Relaxed surfaces of La4Sb3 (I-43d)

Miller indices refer to the conventional cell with roughly a = 9.7 Å. A slab's termination, or an adsorbate's site, needn't be the most stable one. Unless it was free, the lattice is the bulk crystal's, which may come from another functional.

A (100) slab (24 La and 18 Sb atoms), relaxed in r2SCAN+rVV10 with the first 17 atoms held:
42
Lattice="9.6749 0 0 0 9.6749 0 0 0 30.1523" pbc="T T F"
La 5.522 5.522 12.657
La 4.152 8.99 12.657
Sb 4.837 2.419 13.182
La 7.941 1.734 13.706
La 1.734 3.104 13.706
Sb 1.209 0 14.391
Sb 8.466 4.837 14.391
La 1.734 6.571 15.076
La 7.941 7.941 15.076
Sb 4.837 7.256 15.601
La 4.152 0.685 16.125
La 5.522 4.152 16.125
Sb 7.256 1.209 16.81
Sb 2.419 3.628 16.81
La 0.685 0.685 17.495
La 8.99 4.152 17.495
Sb 0 7.256 18.019
La 8.854 4.159 8.15
Sb 9.618 7.178 8.445
La 3.037 6.631 8.968
La 6.573 7.814 9.073
Sb 5.892 4.726 9.322
Sb 3.838 0.004 9.44
La 3.056 3.059 10.341
La 6.506 1.721 10.443
Sb 9.61 2.515 10.763
La 0.712 9.15 11.095
La 9.048 5.609 11.39
Sb 2.456 6.081 11.978
Sb 7.294 8.48 12.001
La 3.093 6.624 18.36
La 6.579 7.9 18.357
Sb 3.79 0.034 19.405
Sb 5.877 4.815 19.405
La 6.69 1.599 19.946
La 2.981 3.249 19.952
Sb 0 2.418 20.286
La 8.746 5.513 20.9
La 0.935 9.01 20.922
La 4.837 7.258 21.471
Sb 2.047 6.004 21.594
Sb 7.627 8.516 21.582

A (100) slab (24 La and 18 Sb atoms), relaxed in r2SCAN+rVV10 with the first 17 atoms held:
42
Lattice="9.6749 0 0 0 9.6749 0 0 0 29.628" pbc="T T F"
La 0.685 0.685 12.133
La 8.99 4.152 12.133
Sb 0 7.256 12.657
La 3.104 6.571 13.182
La 6.571 7.941 13.182
Sb 3.628 0 13.867
Sb 6.047 4.837 13.867
La 6.571 1.734 14.552
La 3.104 3.104 14.552
Sb 0 2.419 15.076
La 8.99 5.522 15.601
La 0.685 8.99 15.601
Sb 2.419 6.047 16.286
Sb 7.256 8.466 16.286
La 5.522 5.522 16.971
La 4.152 8.99 16.971
Sb 4.837 2.419 17.495
Sb 4.837 2.419 8.01
La 7.86 1.92 8.433
La 1.814 2.918 8.433
Sb 8.816 4.875 8.928
Sb 0.859 9.637 8.928
La 1.761 6.666 9.852
La 7.914 7.846 9.852
Sb 4.837 7.256 10.351
La 4.138 0.605 10.639
La 5.537 4.232 10.639
Sb 7.226 1.239 11.438
Sb 2.449 3.599 11.438
La 7.989 1.77 18.041
La 1.686 3.067 18.041
Sb 8.495 4.92 18.709
Sb 1.179 9.592 18.709
La 1.827 6.479 19.446
La 7.848 8.033 19.446
Sb 4.837 7.256 19.801
La 4.158 0.636 20.315
La 5.517 4.201 20.315
Sb 7.121 1.368 21.212
Sb 2.554 3.469 21.212
La 0.541 0.961 21.536
La 9.134 3.876 21.536

A (211) slab (24 La and 18 Sb atoms), relaxed in r2SCAN+rVV10 with the first 18 atoms held:
42
Lattice="8.3787 0 0 0 13.6823 0 0 0 27.1923" pbc="T T F"
La 3.794 0 11.473
La 7.983 6.841 11.473
La 5.19 9.293 11.77
La 1.001 11.23 11.77
La 2.583 3.421 12.329
La 6.772 3.421 12.329
Sb 0.698 0.855 12.823
Sb 4.888 5.986 12.823
La 2.397 7.81 13.745
La 6.587 12.714 13.745
Sb 7.68 9.407 13.81
Sb 3.491 11.117 13.81
Sb 4.888 1.71 14.304
Sb 0.698 5.131 14.304
La 2.397 0 15.423
La 6.587 6.841 15.423
La 7.983 2.452 15.72
La 3.794 4.389 15.72
La 2.42 2.173 8.119
La 6.609 4.669 8.119
La 8.204 10.122 8.625
La 4.015 10.402 8.625
Sb 6.083 7.764 8.782
Sb 1.894 12.759 8.782
La 7.853 0.947 9.905
Sb 4.884 2.661 9.863
Sb 0.695 4.181 9.863
La 3.663 5.894 9.905
Sb 2.09 8.602 10.367
Sb 6.28 11.922 10.367
La 1.184 10.203 16.494
La 5.373 10.321 16.494
Sb 3.409 7.643 16.752
Sb 7.599 12.881 16.752
La 5.088 1.091 17.615
La 0.899 5.75 17.615
Sb 2.16 2.626 17.814
Sb 6.35 4.215 17.814
Sb 7.542 8.459 18.242
Sb 3.353 12.065 18.242
La 0.995 0.107 19.057
La 5.185 6.735 19.057

A (310) slab (32 La and 24 Sb atoms), relaxed in r2SCAN+rVV10 with the first 25 atoms held:
56
Lattice="9.6749 0 0 -4.8374 15.2973 0 0 0 27.5462" pbc="T T F"
Sb -2.419 8.031 12.027
Sb 0 11.855 12.027
La 0.685 2.193 12.078
La 4.152 7.215 12.308
La 1.734 14.864 12.308
Sb 1.209 5.354 12.409
La 4.152 3.493 12.511
La -3.104 11.141 12.511
La 0.685 8.515 12.741
Sb 7.256 2.677 12.792
Sb 4.837 14.15 12.792
La -1.734 14.431 13.607
Sb 3.628 9.943 13.939
La 7.941 5.456 14.271
Sb 2.419 1.912 15.086
Sb 4.837 5.736 15.086
La 0.685 11.371 15.137
La 8.99 1.097 15.367
La 6.571 8.745 15.367
Sb 1.209 14.532 15.469
La 1.734 5.022 15.57
La 4.152 12.671 15.57
La 5.522 2.396 15.8
Sb 0 8.031 15.851
Sb -2.419 11.855 15.851
Sb -1.275 7.005 8.006
La 2.958 2.436 8.388
Sb -0.058 2.758 8.932
La 5.586 8.21 8.93
Sb 2.297 14.055 9.049
La 1.57 5.788 9.256
Sb -3.412 11.454 9.268
La -0.745 13.424 9.362
La -0.588 9.601 9.535
La 6.579 1.87 9.559
Sb 4.738 4.878 9.556
La -4.344 14.649 9.657
Sb 2.513 8.725 9.844
La 7.852 5.251 10.551
Sb 3.572 0.788 10.919
La 3.12 11.552 10.994
La 3.119 8.374 16.91
Sb 8.417 3.819 16.958
La -1.72 14.649 17.237
Sb 2.404 11.196 18.126
La 5.355 5.193 18.219
La 1.757 2.714 18.321
La -0.701 10.309 18.263
Sb 4.934 14.906 18.325
La -0.683 6.489 18.528
La 1.778 14.286 18.498
Sb 6.274 8.356 18.612
La 5.513 11.515 18.639
Sb 2.342 5.825 18.811
Sb 4.737 1.749 18.977
La 7.825 1.989 19.353

A (321) slab (32 La and 24 Sb atoms), relaxed in r2SCAN+rVV10 with the first 27 atoms held:
56
Lattice="8.3787 0 0 -2.7929 20.9001 0 0 0 27.4475" pbc="T T F"
Sb 6.284 9.517 11.742
La -0.395 12.253 11.699
La -0.395 4.267 11.87
La 2.583 0.746 12.065
La 6.772 0.746 12.065
Sb 4.888 13.809 12.065
Sb -2.095 19.034 12.065
Sb 0.698 15.488 12.388
La 5.19 6.619 12.625
La 3.794 17.069 12.625
Sb 4.888 3.172 13.034
La 1.001 8.521 12.991
La 3.794 10.985 13.163
Sb 2.095 19.594 13.681
Sb 0.698 2.053 14.327
La 2.397 4.789 14.284
La -0.395 17.703 14.456
Sb -0.698 6.345 14.65
Sb 0.698 11.57 14.65
La -1.606 14.182 14.65
La 2.583 14.182 14.65
Sb 3.491 8.024 14.974
La 6.587 9.604 15.211
La 5.19 20.055 15.211
La 3.794 1.057 15.577
Sb 4.888 16.608 15.62
La 6.587 3.521 15.749
La 6.628 2.794 8.288
Sb 3.644 16.83 9.184
La 4.948 19.706 9.248
Sb 4.836 0.456 9.405
Sb 6.022 5.7 9.396
La -0.176 8.016 9.722
Sb 0.69 1.885 9.787
La 4.014 8.314 9.751
La 2.49 14.045 10.147
La 3.614 3.599 10.183
Sb 1.924 10.628 10.286
La -1.867 16.071 10.536
La 1.204 18.415 10.597
Sb 2.085 6.206 11.116
Sb 4.807 12.197 16.229
La 2.292 18.253 16.754
La 2.459 10.218 16.941
Sb 0.579 15.38 16.969
Sb 3.439 4.08 17.243
La 1.146 6.53 17.257
La 5.539 6.673 17.264
Sb -0.609 19.802 17.296
La -0.685 12.335 17.547
Sb 6.343 0.419 17.606
La 0.902 2.018 17.679
La -1.747 17.081 18.049
Sb -0.423 9.186 18.112
Sb 7.555 4.558 18.828
La 5.221 2.68 19.292

A (110) slab (32 La and 24 Sb atoms), relaxed in r2SCAN+rVV10 with the first 22 atoms held:
56
Lattice="8.3787 0 0 -2.7929 15.799 0 0 0 29.3223" pbc="T T F"
Sb 2.095 4.443 12.096
Sb 4.888 12.343 12.096
La -0.21 1.975 12.951
La 3.979 1.975 12.951
La -1.606 9.874 12.951
La 2.583 9.874 12.951
Sb 6.284 4.443 13.806
Sb 0.698 12.343 13.806
La 3.794 6.484 13.92
La -1.792 14.383 13.92
Sb 6.284 0 14.661
Sb 0.698 7.9 14.661
La 1.001 4.509 15.403
La 3.794 12.409 15.403
Sb 2.095 1.481 15.516
Sb 4.888 9.381 15.516
La 5.19 2.831 16.371
La 6.587 6.781 16.371
La -0.395 10.731 16.371
La 1.001 14.68 16.371
Sb 3.491 5.431 17.227
Sb -2.095 13.33 17.227
Sb 3.347 3.748 8.025
La 3.919 0.64 8.616
Sb -0.652 5.608 8.741
La 6.66 8.47 8.693
Sb 2.212 13.455 8.671
La 2.321 6.579 9.418
La 0.785 2.907 9.596
La 5.077 14.569 9.631
La 3.554 10.76 9.682
La 5.254 4.49 10.392
Sb 0.683 9.321 10.418
Sb 6.274 1.412 10.469
La -0.264 12.439 10.489
Sb 2.054 0.023 11.145
Sb 4.811 7.893 11.156
La -0.428 6.468 12.031
La 2.355 14.355 12.006
La 8.028 0.586 17.314
La 2.435 8.489 17.298
Sb 2.097 11.893 18.108
Sb -0.675 4.015 18.24
Sb 4.955 0.477 18.843
La 5.159 10.369 18.772
Sb -0.624 8.391 18.907
La 2.354 2.404 19.005
La -0.167 14.033 19.647
La 5.392 6.174 19.718
La 4.059 13.862 19.726
La 1.458 5.965 19.872
Sb 3.375 8.479 20.603
La 0.986 10.39 20.616
Sb 0.484 0.349 20.651
La 6.454 2.414 20.718
Sb 3.734 4.031 21.295

A (332) slab (40 La and 30 Sb atoms), relaxed in r2SCAN+rVV10 with the first 30 atoms held:
70
Lattice="13.6823 0 0 0 16.044 0 0 0 27.4139" pbc="T T F"
Sb 11.117 2.552 11.464
Sb 2.565 10.574 11.464
La 7.81 1.568 11.945
La 5.872 9.59 11.945
Sb 12.827 7.657 11.98
Sb 0.855 15.679 11.98
La 10.262 5.408 12.685
La 3.421 13.43 12.685
La 4.389 3.756 12.977
La 9.293 11.778 12.977
Sb 5.131 0.365 13.269
Sb 8.551 8.387 13.269
La 0 2.394 13.406
La 0 10.416 13.406
Sb 4.276 6.928 13.527
Sb 9.407 14.95 13.527
Sb 7.696 4.011 14.042
La 0.969 5.944 14.008
Sb 5.986 12.033 14.042
La 12.714 13.966 14.008
La 10.262 1.762 14.747
La 3.421 9.784 14.747
La 2.452 0.11 15.039
La 11.23 8.132 15.039
Sb 11.972 4.74 15.332
Sb 1.71 12.762 15.332
La 6.841 6.77 15.468
La 6.841 14.792 15.468
Sb 2.565 3.282 15.589
Sb 11.117 11.304 15.589
La 5.926 0.493 8.241
La 7.756 8.515 8.241
La 3.632 4.867 8.796
La 10.05 12.889 8.796
La 9.132 3.118 9.081
Sb 4.89 7.806 9.068
La 4.551 11.14 9.081
Sb 8.792 15.828 9.068
Sb 9.639 6.226 9.352
Sb 4.043 14.248 9.352
Sb 5.97 3.209 9.892
Sb 7.713 11.231 9.892
La 12.677 5.148 10.066
La 1.005 13.17 10.066
La 3.371 1.08 10.747
La 10.311 9.102 10.747
La 2.356 7.469 11.044
La 11.326 15.491 11.044
Sb 1.741 4.071 11.181
Sb 11.942 12.093 11.181
La 6.83 6.049 11.258
La 6.852 14.071 11.258
Sb 12.889 0.293 16.131
Sb 0.793 8.315 16.131
La 5.719 2.379 16.236
La 7.963 10.401 16.236
La 3.447 6.279 16.73
La 10.236 14.301 16.73
La 9.169 4.485 17.032
La 4.514 12.507 17.032
La 13.656 3.02 17.227
La 0.026 11.042 17.227
Sb 8.624 1.15 17.404
Sb 5.058 9.172 17.404
Sb 9.362 7.697 17.6
Sb 4.32 15.719 17.6
Sb 6.037 4.885 18.192
Sb 7.645 12.907 18.192
La 6.864 7.589 19.267
La 6.818 15.611 19.267

A (111) slab (32 La and 24 Sb atoms), relaxed in r2SCAN+rVV10 with the first 28 atoms held:
56
Lattice="13.6823 0 0 6.8412 11.8493 0 0 0 28.3935" pbc="T T F"
Sb 12.827 5.431 11.707
Sb 16.248 8.393 11.707
Sb 11.972 9.874 11.707
La 4.389 1.416 12.009
La 10.262 3.093 12.009
La 5.872 7.34 12.009
La 0 0 12.195
Sb 7.696 1.481 13.103
Sb 4.276 4.443 13.103
Sb 8.551 5.925 13.103
La 14.651 3.39 13.406
La 9.293 9.315 13.406
La 17.103 10.993 13.406
La 13.682 7.9 13.591
Sb 2.565 0.494 14.5
Sb 11.972 1.975 14.5
Sb 5.986 9.381 14.5
La 11.23 5.365 14.802
La 17.103 7.043 14.802
La 12.714 11.29 14.802
La 6.841 3.95 14.988
Sb 14.537 5.431 15.896
Sb 11.117 8.393 15.896
Sb 15.393 9.874 15.896
La 9.293 1.416 16.199
La 3.421 3.093 16.199
La 7.81 7.34 16.199
La 0 0 16.384
La 9.007 1.623 8.179
La 3.743 3.238 8.179
La 7.773 6.989 8.179
Sb 5.94 1.217 8.883
Sb 9.658 4.535 8.883
Sb 4.925 6.097 8.883
La 12.697 3.301 9.389
La 18.158 9.345 9.389
La 10.192 11.052 9.389
Sb 11.087 0.517 10.285
Sb 1.745 1.989 10.285
Sb 7.691 9.343 10.285
La 6.841 3.95 10.724
La 16.062 5.387 10.771
La 10.316 7.095 10.771
La 14.669 11.217 10.771
Sb 6.04 1.425 17.293
Sb 9.428 4.518 17.293
Sb 5.056 5.906 17.293
La 12.639 3.304 17.527
La 13.682 7.9 17.488
La 18.184 9.294 17.527
La 10.224 11.101 17.527
Sb 11.172 0.527 18.648
Sb 1.712 1.91 18.648
Sb 7.64 9.412 18.648
La 6.841 3.95 18.81
La 0 0 20.235

A (411) slab (40 La and 30 Sb atoms), relaxed in r2SCAN+rVV10 with the first 28 atoms held:
70
Lattice="13.6823 0 0 -6.8412 14.5123 0 0 0 27.5163" pbc="T T F"
Sb -4.276 12.9 11.601
La 6.841 3.91 11.715
La 3.421 5.308 12.209
Sb 5.986 7.256 12.171
La 11.23 2.647 12.381
La 7.81 9.903 12.381
Sb 5.131 11.69 12.457
Sb -2.565 8.869 12.742
La 6.841 14.391 12.855
La 3.421 1.277 13.35
Sb 0.855 3.225 13.312
La -0.969 5.872 13.521
La 2.452 13.128 13.521
Sb 1.71 7.659 13.597
Sb 9.407 4.837 13.882
La 0 10.36 13.995
La -3.421 11.758 14.49
Sb -0.855 13.706 14.452
La 7.81 1.841 14.661
Sb 5.131 3.628 14.737
La 4.389 9.097 14.661
Sb 11.117 0.806 15.022
La 6.841 6.329 15.136
La -3.421 7.727 15.63
Sb 7.696 9.675 15.592
La 2.452 5.066 15.801
La 5.872 12.322 15.801
Sb -5.131 14.109 15.877
La 4.503 4.185 8.12
Sb 7.559 4.899 8.718
La 10.058 2.923 9.014
La 5.964 7.604 9.035
Sb 8.6 9.317 9.144
La 2.202 0.38 9.207
Sb 2.77 6.564 9.22
La 6.867 12.008 9.566
Sb 12.713 0.79 9.711
La 0.961 3.504 10.163
Sb -1.738 5.137 10.203
La -2.506 10.742 10.194
La 3.367 13.22 10.165
Sb 4.249 2.396 10.552
La 0.095 7.732 10.673
Sb 0.747 11.172 10.777
La 9.358 6.682 11.02
La 3.423 9.323 11.159
Sb 8.588 1.19 11.326
La -0.916 13.982 11.277
La 0.016 2.279 16.215
Sb 2.565 11.363 16.172
Sb -0.822 5.631 16.675
La 0.942 8.351 16.77
Sb -1.704 10.1 16.84
La 4.411 0.991 16.908
La 10.17 3.766 17.046
Sb 4.134 7.234 17.415
La -0.129 12.75 17.557
Sb 7.664 1.54 17.868
La -4.329 11.516 17.957
La 3.568 14.294 17.985
La 5.815 4.279 18.066
Sb 8.419 6.198 18.056
La 6.656 8.799 18.378
Sb 2.641 3.152 18.469
La 3.757 10.185 18.722
Sb 6.23 12.098 19.096
Sb 12.137 2.137 19.211
La 1.186 0.3 19.307
La 0.149 4.651 19.387
Sb -2.668 13.659 19.447
